Relaxed structures: Pm-3m HfIr3(100) on Fm-3m CaS(100)

5 cells of HfIr3(100) on 5 of CaS(100), with [01-2] along [01-3]; the film is strained by +2.4% and +2.4% in the plane and −1.8% along its normal. The learned potential PET-MAD placed the film on the substrate, for up to three pairs of terminations. DFT then relaxed up to 6 Å on each side of the interface, with the rest of the substrate held and the rest of the film rigid, and the same atoms of each slab alone.

The interface (35 Ca, 15 Hf, 45 Ir and 35 S atoms), relaxed in r2SCAN+rVV10:
130
Lattice="4.0193 8.0386 0 -8.0386 4.0193 0 0 0 43.2" pbc="T T F"
S -2.006 2.008 7.113
S -6.026 6.027 7.113
S -2.006 6.027 7.113
S 2.013 6.027 7.113
S -2.006 10.046 7.113
Ca -4.016 4.017 7.194
Ca 0.003 4.017 7.194
Ca -4.016 8.036 7.194
Ca 0.003 8.036 7.194
Ca -4.016 12.055 7.194
S 0 -0.001 9.988
Ca -2.007 2.009 9.953
S -4.019 4.019 9.988
S 0 4.019 9.988
Ca -6.027 6.028 9.953
Ca -2.007 6.028 9.953
Ca 2.012 6.028 9.953
S -4.019 8.038 9.988
S 0 8.038 9.988
Ca -2.007 10.047 9.953
Ca 0 0 12.81
S -2.01 2.01 12.81
Ca -4.019 4.019 12.81
Ca 0 4.019 12.81
S -6.029 6.029 12.81
S -2.01 6.029 12.81
S 2.01 6.029 12.81
Ca -4.019 8.039 12.81
Ca 0 8.039 12.81
S -2.01 10.048 12.81
S 0 0 15.652
Ca -2.01 2.01 15.652
S -4.019 4.019 15.652
S 0 4.019 15.652
Ca -6.029 6.029 15.652
Ca -2.01 6.029 15.652
Ca 2.01 6.029 15.652
S -4.019 8.039 15.652
S 0 8.039 15.652
Ca -2.01 10.048 15.652
Ca 0 0 18.494
S -2.01 2.01 18.494
Ca -4.019 4.019 18.494
Ca 0 4.019 18.494
S -6.029 6.029 18.494
S -2.01 6.029 18.494
S 2.01 6.029 18.494
Ca -4.019 8.039 18.494
Ca 0 8.039 18.494
S -2.01 10.048 18.494
Ca -6.012 6.099 21.242
Ca -1.997 2.057 21.319
S -7.988 4.096 21.326
S -4.001 4.135 21.329
S 0.027 4.059 21.327
Ca -1.982 6.134 21.349
Ca 1.996 6.115 21.337
S -4.038 8.106 21.332
S 0.01 8.119 21.303
Ca -1.963 10.125 21.329
S -1.918 2.075 24.08
Ca -0.104 4.238 24.143
S 1.938 6.157 24.121
Ca -3.882 8.365 24.131
S -1.887 10.283 24.118
Ca -3.823 4.067 24.153
S -2.005 6.265 24.173
Ca 3.949 8.055 24.165
Ca 0.037 8.224 24.252
S -5.954 6.353 25.222
Ir -2.228 1.682 26.462
Ir 1.411 6.633 26.478
Ir -1.68 7.096 26.503
Ir -1.231 10.109 26.482
Ir 0.492 1.191 26.677
Ir 0.92 3.963 26.705
Ir -1.958 4.396 26.66
Ir -4.769 4.801 26.689
Ir -4.364 7.569 26.72
Ir -3.938 10.407 26.678
Hf 0.082 8.398 28.275
Ir -3.559 3.113 28.375
Ir -0.297 5.644 28.386
Ir 2.833 8.026 28.374
Ir -2.674 8.777 28.4
Hf -0.76 2.8 28.496
Hf -6.371 3.558 28.504
Hf 2.515 5.216 28.532
Hf -3.118 5.967 28.528
Ir -5.961 6.393 28.584
Ir 0.46 1.163 30.402
Ir -2.351 1.552 30.389
Ir 0.867 4.004 30.401
Ir -1.931 4.385 30.406
Ir -4.74 4.768 30.405
Ir 1.26 6.819 30.391
Ir -1.51 7.222 30.393
Ir -4.324 7.611 30.404
Ir -1.105 9.997 30.39
Ir -3.94 10.421 30.407
Hf -0.73 2.781 32.277
Ir -3.538 3.181 32.323
Hf -6.357 3.585 32.277
Hf 2.486 5.193 32.277
Ir -0.323 5.593 32.323
Hf -3.141 5.997 32.277
Ir -5.95 6.396 32.323
Ir 2.893 8.004 32.323
Hf 0.074 8.408 32.277
Ir -2.734 8.808 32.323
Ir 0.484 1.171 34.268
Ir -2.332 1.572 34.268
Ir 0.884 3.984 34.268
Ir -1.927 4.387 34.268
Ir -4.743 4.788 34.268
Ir 1.288 6.798 34.268
Ir -1.528 7.199 34.268
Ir -4.339 7.602 34.268
Ir -1.123 10.014 34.268
Ir -3.939 10.415 34.268
Hf -0.727 2.78 36.127
Ir -3.535 3.178 36.128
Hf -6.354 3.584 36.127
Hf 2.489 5.192 36.127
Ir -0.319 5.589 36.128
Hf -3.138 5.995 36.127
Ir -5.946 6.393 36.128
Ir 2.896 8.001 36.128
Hf 0.077 8.407 36.127
Ir -2.731 8.805 36.128

The strained slab of Pm-3m HfIr3(100) alone (15 Hf and 45 Ir atoms), relaxed in r2SCAN+rVV10:
60
Lattice="4.0193 8.0386 0 -8.0386 4.0193 0 0 0 23.04" pbc="T T F"
Ir 0.538 1.368 6.78
Ir -2.276 1.77 6.78
Ir 0.939 4.181 6.78
Ir -1.874 4.584 6.78
Ir -4.688 4.985 6.78
Ir 1.341 6.995 6.78
Ir -1.472 7.397 6.78
Ir -4.286 7.799 6.78
Ir -1.07 10.211 6.78
Ir -3.884 10.612 6.78
Hf -0.669 2.976 8.601
Ir -3.482 3.378 8.568
Hf -6.296 3.78 8.601
Hf 2.547 5.388 8.601
Ir -0.266 5.789 8.568
Hf -3.08 6.192 8.601
Ir -5.893 6.593 8.568
Ir 2.949 8.201 8.568
Hf 0.135 8.603 8.601
Ir -2.678 9.005 8.568
Ir 0.537 1.369 10.541
Ir -2.276 1.77 10.541
Ir 0.939 4.182 10.541
Ir -1.875 4.585 10.541
Ir -4.688 4.986 10.541
Ir 1.341 6.996 10.541
Ir -1.473 7.397 10.541
Ir -4.286 7.8 10.541
Ir -1.071 10.212 10.541
Ir -3.884 10.613 10.541
Hf -0.672 2.978 12.414
Hf -6.299 3.782 12.414
Hf 2.543 5.39 12.414
Hf -3.084 6.193 12.414
Hf 0.132 8.605 12.414
Ir -3.481 3.378 12.461
Ir -0.265 5.789 12.461
Ir -5.892 6.593 12.461
Ir 2.95 8.201 12.461
Ir -2.677 9.005 12.461
Ir 0.542 1.368 14.405
Ir -2.274 1.769 14.405
Ir 0.942 4.181 14.405
Ir -1.87 4.583 14.405
Ir -4.685 4.984 14.405
Ir 1.346 6.995 14.405
Ir -1.47 7.396 14.405
Ir -4.281 7.799 14.405
Ir -1.066 10.21 14.405
Ir -3.882 10.611 14.405
Hf -0.669 2.977 16.264
Ir -3.477 3.375 16.265
Hf -6.296 3.781 16.264
Hf 2.546 5.388 16.264
Ir -0.262 5.786 16.265
Hf -3.081 6.192 16.264
Ir -5.889 6.59 16.265
Ir 2.954 8.198 16.265
Hf 0.135 8.604 16.264
Ir -2.673 9.002 16.265

The interface (35 Ca, 15 Hf, 45 Ir and 35 S atoms), relaxed in r2SCAN+rVV10:
130
Lattice="4.0193 8.0386 0 -8.0386 4.0193 0 0 0 43.2" pbc="T T F"
S -2.006 2.008 7.045
S -6.026 6.027 7.045
S -2.006 6.027 7.045
S 2.013 6.027 7.045
S -2.006 10.046 7.045
Ca -4.016 4.017 7.126
Ca 0.003 4.017 7.126
Ca -4.016 8.036 7.126
Ca 0.003 8.036 7.126
Ca -4.016 12.055 7.126
S 0 -0.001 9.919
Ca -2.007 2.009 9.885
S -4.019 4.019 9.919
S 0 4.019 9.919
Ca -6.027 6.028 9.885
Ca -2.007 6.028 9.885
Ca 2.012 6.028 9.885
S -4.019 8.038 9.919
S 0 8.038 9.919
Ca -2.007 10.047 9.885
Ca 0 0 12.742
S -2.01 2.01 12.742
Ca -4.019 4.019 12.742
Ca 0 4.019 12.742
S -6.029 6.029 12.742
S -2.01 6.029 12.742
S 2.01 6.029 12.742
Ca -4.019 8.039 12.742
Ca 0 8.039 12.742
S -2.01 10.048 12.742
S 0 0 15.584
Ca -2.01 2.01 15.584
S -4.019 4.019 15.584
S 0 4.019 15.584
Ca -6.029 6.029 15.584
Ca -2.01 6.029 15.584
Ca 2.01 6.029 15.584
S -4.019 8.039 15.584
S 0 8.039 15.584
Ca -2.01 10.048 15.584
Ca 0 0 18.426
S -2.01 2.01 18.426
Ca -4.019 4.019 18.426
Ca 0 4.019 18.426
S -6.029 6.029 18.426
S -2.01 6.029 18.426
S 2.01 6.029 18.426
Ca -4.019 8.039 18.426
Ca 0 8.039 18.426
S -2.01 10.048 18.426
Ca -2.008 10.047 21.139
S -0.004 0.02 21.23
S -3.998 4.024 21.23
S -4.038 8.033 21.23
S 0.007 8.017 21.23
Ca -1.994 2.005 21.312
S 0.001 4.018 21.346
Ca -6.023 6.042 21.313
Ca -2.012 6.014 21.313
Ca 1.997 6.032 21.313
S -2.007 10.047 23.791
Ca -4.113 3.91 23.989
Ca -3.92 8.145 23.989
Ca -0.105 8.134 23.989
Ca -3.91 11.96 23.989
Ca 0.003 4.018 24.303
S -1.992 1.891 24.392
S -5.909 6.042 24.393
S -2.124 6.013 24.392
S 1.998 6.145 24.393
Hf -2.007 10.046 26.504
Ir -3.244 1.631 26.562
Ir -5.649 4.79 26.562
Ir -2.383 7.265 26.562
Ir -4.788 10.423 26.562
Hf -0.459 1.274 26.747
Hf -2.74 4.48 26.746
Hf 0.466 6.761 26.746
Hf -5.292 7.574 26.747
Ir 0.003 4.018 27.037
Ir -4.45 3.217 28.47
Ir -4.016 6.027 28.506
Ir 2.013 8.037 28.506
Ir -0.797 8.47 28.47
Ir -3.583 8.837 28.47
Ir -3.216 11.623 28.47
Ir -1.687 2.783 28.57
Ir 1.693 5.252 28.57
Ir -1.232 5.707 28.57
Ir -6.8 6.347 28.57
Hf -0.401 1.179 30.484
Ir 0.003 4.017 30.502
Hf -2.836 4.422 30.484
Ir -5.62 4.805 30.5
Hf 0.408 6.856 30.484
Ir -2.412 7.249 30.5
Hf -5.197 7.632 30.484
Ir 0.791 9.64 30.5
Hf -2.006 10.047 30.46
Ir -4.804 10.452 30.5
Ir -1.605 2.812 32.384
Ir -4.418 3.213 32.384
Ir -7.232 3.616 32.384
Ir 1.611 5.224 32.384
Ir -1.202 5.625 32.384
Ir -4.016 6.027 32.384
Ir -6.829 6.429 32.384
Ir 2.013 8.036 32.384
Ir -0.801 8.439 32.384
Ir -3.614 8.84 32.384
Hf -0.397 1.207 34.3
Hf -2.808 4.423 34.3
Hf 0.407 6.834 34.3
Hf -5.22 7.638 34.3
Hf -2.005 10.05 34.3
Ir -3.213 1.606 34.351
Ir 0.003 4.017 34.351
Ir -5.624 4.821 34.351
Ir -2.409 7.232 34.351
Ir -4.82 10.448 34.351
Ir -1.604 2.808 36.127
Ir -4.413 3.214 36.127
Ir 1.611 5.219 36.127
Ir -1.198 5.625 36.127
Ir -4.016 6.023 36.127
Ir -6.825 6.429 36.127
Ir 2.018 8.037 36.127
Ir -0.8 8.434 36.127
Ir -3.609 8.841 36.127
Ir -3.212 11.65 36.127

The strained slab of Pm-3m HfIr3(100) alone (15 Hf and 45 Ir atoms), relaxed in r2SCAN+rVV10:
60
Lattice="4.0193 8.0386 0 -8.0386 4.0193 0 0 0 23.04" pbc="T T F"
Hf -0.4 1.208 6.834
Ir -3.213 1.608 6.845
Ir 0.003 4.02 6.845
Hf -2.812 4.423 6.834
Ir -5.624 4.824 6.844
Hf 0.403 6.835 6.834
Ir -2.409 7.235 6.844
Hf -5.224 7.638 6.834
Hf -2.008 10.05 6.834
Ir -4.821 10.451 6.844
Ir -1.606 2.815 8.661
Ir -4.419 3.216 8.661
Ir -7.233 3.619 8.661
Ir 1.61 5.226 8.661
Ir -1.204 5.628 8.661
Ir -4.017 6.03 8.661
Ir -6.831 6.432 8.661
Ir 2.012 8.039 8.661
Ir -0.802 8.442 8.661
Ir -3.615 8.843 8.661
Hf -0.4 1.207 10.625
Ir -3.213 1.609 10.621
Ir 0.002 4.02 10.621
Hf -2.811 4.423 10.625
Ir -5.625 4.824 10.621
Hf 0.404 6.834 10.625
Ir -2.409 7.236 10.621
Hf -5.223 7.638 10.625
Hf -2.008 10.05 10.625
Ir -4.821 10.451 10.621
Ir -1.606 2.815 12.521
Ir -4.419 3.216 12.521
Ir -7.233 3.619 12.521
Ir 1.61 5.226 12.521
Ir -1.203 5.628 12.521
Ir -4.017 6.03 12.521
Ir -6.831 6.432 12.521
Ir 2.012 8.039 12.521
Ir -0.802 8.442 12.521
Ir -3.615 8.843 12.521
Hf -0.398 1.21 14.437
Hf -2.809 4.426 14.437
Hf 0.406 6.837 14.437
Hf -5.221 7.641 14.437
Hf -2.006 10.053 14.437
Ir -3.214 1.608 14.488
Ir 0.002 4.02 14.488
Ir -5.625 4.824 14.488
Ir -2.41 7.235 14.488
Ir -4.821 10.451 14.488
Ir -1.605 2.81 16.264
Ir -4.414 3.217 16.264
Ir 1.61 5.222 16.264
Ir -1.199 5.628 16.264
Ir -4.017 6.026 16.264
Ir -6.826 6.432 16.264
Ir 2.017 8.04 16.264
Ir -0.801 8.437 16.264
Ir -3.61 8.844 16.264
Ir -3.213 11.653 16.264
